Relaxed structures from a DFT study of CCHCHCC adsorbed on Al/Rh-terminated RhAl(110)

They can include metastable forms and reference structures, such as a clean host or a free molecule. Learned potentials proposed many of the starting structures, and made any amorphous part.

A slab (Al32C5H2Rh32), relaxed in rev-vdW-DF2 with the first 32 atoms held:
71
Lattice="10.3569 0 0 -3.4523 9.7646 0 0 0 22.5" pbc="T T F"
Rh 0.863 1.221 6
Al 3.452 1.221 6
Rh 6.042 1.221 6
Al 8.631 1.221 6
Al 0 3.662 6
Rh 2.589 3.662 6
Al 5.178 3.662 6
Rh 7.768 3.662 6
Rh -0.863 6.103 6
Al 1.726 6.103 6
Rh 4.315 6.103 6
Al 6.905 6.103 6
Al -1.726 8.544 6
Rh 0.863 8.544 6
Al 3.452 8.544 6
Rh 6.042 8.544 6
Al 0 0 8.114
Rh 2.589 0 8.114
Al 5.178 0 8.114
Rh 7.768 0 8.114
Rh -0.863 2.441 8.114
Al 1.726 2.441 8.114
Rh 4.315 2.441 8.114
Al 6.905 2.441 8.114
Al -1.726 4.882 8.114
Rh 0.863 4.882 8.114
Al 3.452 4.882 8.114
Rh 6.042 4.882 8.114
Rh -2.589 7.324 8.114
Al 0 7.324 8.114
Rh 2.589 7.324 8.114
Al 5.179 7.324 8.114
Rh 0.864 1.218 10.188
Al 3.456 1.221 10.231
Rh 6.075 1.192 10.205
Al 8.648 1.237 10.235
Al -0.009 3.636 10.221
Rh 2.565 3.666 10.185
Al 5.178 3.654 10.231
Rh 7.774 3.658 10.183
Rh -0.827 6.086 10.202
Rh 4.289 6.126 10.234
Al 6.914 6.107 10.228
Al -1.726 8.541 10.235
Rh 0.901 8.519 10.245
Al 3.449 8.535 10.243
Rh 6.019 8.571 10.189
Al 1.737 6.1 10.252
Rh 2.589 0.012 12.241
Rh 4.336 2.437 12.223
Rh 6.075 4.869 12.238
Rh 7.763 7.309 12.223
Rh -0.853 2.453 12.25
Rh 0.954 4.874 12.308
Rh 4.329 9.656 12.318
Al 6.906 2.444 12.398
Al -1.704 4.894 12.435
Al 5.255 7.261 12.446
Al -3.434 9.743 12.426
Al 5.115 0.072 12.481
Al 1.758 2.441 12.459
Al 3.549 4.809 12.454
Al -0.113 7.376 12.47
Rh 2.569 7.215 12.556
C 1.177 6.19 13.743
C 3.284 9.065 13.87
C 2.594 8.223 14.57
C 1.056 6.538 15.099
C 1.803 7.624 15.544
H 0.37 5.992 15.756
H 1.739 8.031 16.555

A slab (Al32C5H2Rh32), relaxed in rev-vdW-DF2 with the first 32 atoms held:
71
Lattice="10.3569 0 0 -3.4523 9.7646 0 0 0 22.5" pbc="T T F"
Rh 0.863 1.221 6
Al 3.452 1.221 6
Rh 6.042 1.221 6
Al 8.631 1.221 6
Al 0 3.662 6
Rh 2.589 3.662 6
Al 5.178 3.662 6
Rh 7.768 3.662 6
Rh -0.863 6.103 6
Al 1.726 6.103 6
Rh 4.315 6.103 6
Al 6.905 6.103 6
Al -1.726 8.544 6
Rh 0.863 8.544 6
Al 3.452 8.544 6
Rh 6.042 8.544 6
Al 0 0 8.114
Rh 2.589 0 8.114
Al 5.178 0 8.114
Rh 7.768 0 8.114
Rh -0.863 2.441 8.114
Al 1.726 2.441 8.114
Rh 4.315 2.441 8.114
Al 6.905 2.441 8.114
Al -1.726 4.882 8.114
Rh 0.863 4.882 8.114
Al 3.452 4.882 8.114
Rh 6.042 4.882 8.114
Rh -2.589 7.324 8.114
Al 0 7.324 8.114
Rh 2.589 7.324 8.114
Al 5.179 7.324 8.114
Rh 0.843 1.225 10.186
Al 3.455 1.221 10.23
Rh 6.055 1.213 10.182
Al 8.624 1.211 10.239
Rh 2.58 3.695 10.229
Al 5.191 3.659 10.225
Rh 7.8 3.651 10.201
Rh -0.851 6.069 10.229
Rh 4.283 6.114 10.211
Al 6.894 6.106 10.222
Al -1.727 8.547 10.228
Rh 0.877 8.539 10.185
Rh 6.026 8.551 10.18
Al 0.008 3.655 10.252
Al 1.722 6.107 10.252
Al 3.453 8.55 10.252
Rh 2.586 0.003 12.232
Rh 4.353 2.411 12.229
Rh 6.049 4.886 12.202
Rh 7.733 7.363 12.226
Rh 7.772 0.01 12.261
Rh -0.751 2.44 12.323
Rh 2.453 7.318 12.324
Al 1.824 2.402 12.412
Al 6.934 2.466 12.415
Al 5.161 7.313 12.394
Al -0.096 7.369 12.426
Al 1.713 9.754 12.442
Al 0.008 0.017 12.46
Rh 0.819 4.85 12.465
Al 8.492 4.979 12.533
Al 3.613 4.798 12.569
C -0.64 3.908 13.715
C 2.432 5.85 13.801
C 1.459 5.327 14.507
C -0.411 4.031 15.09
C 0.673 4.807 15.517
H -1.066 3.52 15.805
H 0.908 4.977 16.57

A slab (Al32C5H2Rh32), relaxed in rev-vdW-DF2 with the first 32 atoms held:
71
Lattice="10.3569 0 0 -3.4523 9.7646 0 0 0 22.5" pbc="T T F"
Rh 0.863 1.221 6
Al 3.452 1.221 6
Rh 6.042 1.221 6
Al 8.631 1.221 6
Al 0 3.662 6
Rh 2.589 3.662 6
Al 5.178 3.662 6
Rh 7.768 3.662 6
Rh -0.863 6.103 6
Al 1.726 6.103 6
Rh 4.315 6.103 6
Al 6.905 6.103 6
Al -1.726 8.544 6
Rh 0.863 8.544 6
Al 3.452 8.544 6
Rh 6.042 8.544 6
Al 0 0 8.114
Rh 2.589 0 8.114
Al 5.178 0 8.114
Rh 7.768 0 8.114
Rh -0.863 2.441 8.114
Al 1.726 2.441 8.114
Rh 4.315 2.441 8.114
Al 6.905 2.441 8.114
Al -1.726 4.882 8.114
Rh 0.863 4.882 8.114
Al 3.452 4.882 8.114
Rh 6.042 4.882 8.114
Rh -2.589 7.324 8.114
Al 0 7.324 8.114
Rh 2.589 7.324 8.114
Al 5.179 7.324 8.114
Rh 0.854 1.226 10.194
Al 3.443 1.215 10.244
Rh 6.03 1.222 10.203
Al 8.633 1.235 10.237
Rh 2.593 3.657 10.215
Rh 7.766 3.665 10.187
Rh -0.854 6.101 10.2
Al 1.732 6.09 10.239
Rh 4.314 6.112 10.192
Al 6.897 6.096 10.233
Rh 0.873 8.544 10.219
Al 3.473 8.549 10.226
Rh 6.039 8.548 10.171
Al -1.745 8.553 10.238
Al 0.001 3.674 10.267
Al 5.176 3.653 10.264
Rh 7.806 0.007 12.232
Rh 7.698 7.324 12.234
Rh 2.511 0.102 12.296
Rh -0.877 2.487 12.266
Rh 6.051 4.862 12.257
Rh 2.592 7.24 12.295
Al -0.185 7.403 12.345
Al 10.349 0.019 12.45
Rh 4.213 2.341 12.357
Al 6.877 2.431 12.429
Al 3.529 4.807 12.445
Rh 0.962 5.002 12.388
Al 5.149 7.315 12.45
Al 1.871 9.672 12.413
Al 1.64 2.541 12.47
Al -1.709 4.906 12.454
C 1.23 6.698 13.686
C 4.001 0.855 13.771
C 0.76 9.594 14.519
C 0.898 7.167 14.959
C 0.777 8.51 15.376
H 0.615 6.415 15.71
H 0.516 8.7 16.421

A slab (Al32C5H2Rh32), relaxed in rev-vdW-DF2 with the first 32 atoms held:
71
Lattice="10.3569 0 0 -3.4523 9.7646 0 0 0 22.5" pbc="T T F"
Rh 0.863 1.221 6
Al 3.452 1.221 6
Rh 6.042 1.221 6
Al 8.631 1.221 6
Al 0 3.662 6
Rh 2.589 3.662 6
Al 5.178 3.662 6
Rh 7.768 3.662 6
Rh -0.863 6.103 6
Al 1.726 6.103 6
Rh 4.315 6.103 6
Al 6.905 6.103 6
Al -1.726 8.544 6
Rh 0.863 8.544 6
Al 3.452 8.544 6
Rh 6.042 8.544 6
Al 0 0 8.114
Rh 2.589 0 8.114
Al 5.178 0 8.114
Rh 7.768 0 8.114
Rh -0.863 2.441 8.114
Al 1.726 2.441 8.114
Rh 4.315 2.441 8.114
Al 6.905 2.441 8.114
Al -1.726 4.882 8.114
Rh 0.863 4.882 8.114
Al 3.452 4.882 8.114
Rh 6.042 4.882 8.114
Rh -2.589 7.324 8.114
Al 0 7.324 8.114
Rh 2.589 7.324 8.114
Al 5.179 7.324 8.114
Rh 0.845 1.218 10.214
Al 3.456 1.212 10.222
Rh 6.049 1.212 10.18
Rh 2.598 3.644 10.202
Al 5.163 3.671 10.248
Rh 7.77 3.686 10.182
Rh -0.85 6.091 10.179
Al 1.728 6.087 10.239
Rh 4.307 6.116 10.179
Al 6.897 6.124 10.213
Al -1.727 8.526 10.228
Rh 0.877 8.527 10.178
Al 8.62 1.245 10.27
Al -0.002 3.652 10.255
Al 3.443 8.563 10.29
Rh 5.996 8.599 10.262
Rh 6.014 4.969 12.233
Rh 7.762 7.273 12.224
Rh -0.847 9.744 12.199
Rh 4.3 2.398 12.267
Rh 9.413 2.459 12.321
Al 6.867 2.664 12.343
Rh 0.867 4.858 12.255
Rh 2.602 7.266 12.26
Rh 7.609 0.236 12.425
Al 1.711 2.425 12.419
Al 3.45 4.83 12.432
Al -0.028 7.275 12.423
Al 5.162 7.388 12.422
Al 1.614 9.576 12.44
Al -1.717 4.891 12.47
Al -3.286 9.647 12.488
C 5.814 1.291 13.5
C 9.397 0.744 13.781
C 8.315 0.896 14.47
C 6.085 1.523 14.875
C 7.353 1.293 15.386
H 5.305 1.958 15.51
H 7.626 1.507 16.422

A slab (Al32C5H2Rh32), relaxed in rev-vdW-DF2 with the first 32 atoms held:
71
Lattice="10.3569 0 0 -3.4523 9.7646 0 0 0 22.5" pbc="T T F"
Rh 0.863 1.221 6
Al 3.452 1.221 6
Rh 6.042 1.221 6
Al 8.631 1.221 6
Al 0 3.662 6
Rh 2.589 3.662 6
Al 5.178 3.662 6
Rh 7.768 3.662 6
Rh -0.863 6.103 6
Al 1.726 6.103 6
Rh 4.315 6.103 6
Al 6.905 6.103 6
Al -1.726 8.544 6
Rh 0.863 8.544 6
Al 3.452 8.544 6
Rh 6.042 8.544 6
Al 0 0 8.114
Rh 2.589 0 8.114
Al 5.178 0 8.114
Rh 7.768 0 8.114
Rh -0.863 2.441 8.114
Al 1.726 2.441 8.114
Rh 4.315 2.441 8.114
Al 6.905 2.441 8.114
Al -1.726 4.882 8.114
Rh 0.863 4.882 8.114
Al 3.452 4.882 8.114
Rh 6.042 4.882 8.114
Rh -2.589 7.324 8.114
Al 0 7.324 8.114
Rh 2.589 7.324 8.114
Al 5.179 7.324 8.114
Rh 0.848 1.231 10.174
Al 3.455 1.219 10.249
Rh 6.054 1.222 10.195
Al 8.638 1.202 10.25
Al 0.02 3.661 10.25
Rh 2.602 3.666 10.178
Al 5.201 3.667 10.226
Rh -0.86 6.09 10.195
Al 1.723 6.116 10.243
Rh 4.299 6.114 10.174
Al 6.907 6.08 10.226
Al -1.724 8.542 10.249
Al 3.439 8.542 10.243
Rh 6.042 8.53 10.178
Rh 0.838 8.562 10.215
Rh 7.827 3.62 10.275
Rh 4.381 2.454 12.23
Rh 0.872 4.902 12.235
Rh 5.967 4.935 12.218
Rh 7.778 7.257 12.23
Rh 4.299 9.749 12.235
Rh 2.55 0.027 12.286
Rh 2.561 7.343 12.26
Rh -0.64 2.283 12.372
Al 1.905 2.566 12.383
Al 3.443 4.928 12.446
Al 5.132 7.317 12.446
Al 6.846 9.554 12.383
Al 6.911 2.481 12.501
Al 8.596 4.863 12.501
Al -0.007 7.352 12.454
Al 1.697 9.762 12.454
C 0.975 1.141 13.48
C 8.311 3.278 13.803
C 9.237 2.623 14.458
C 0.781 1.276 14.876
C -0.285 2.03 15.377
H 1.472 0.784 15.571
H -0.458 2.153 16.449
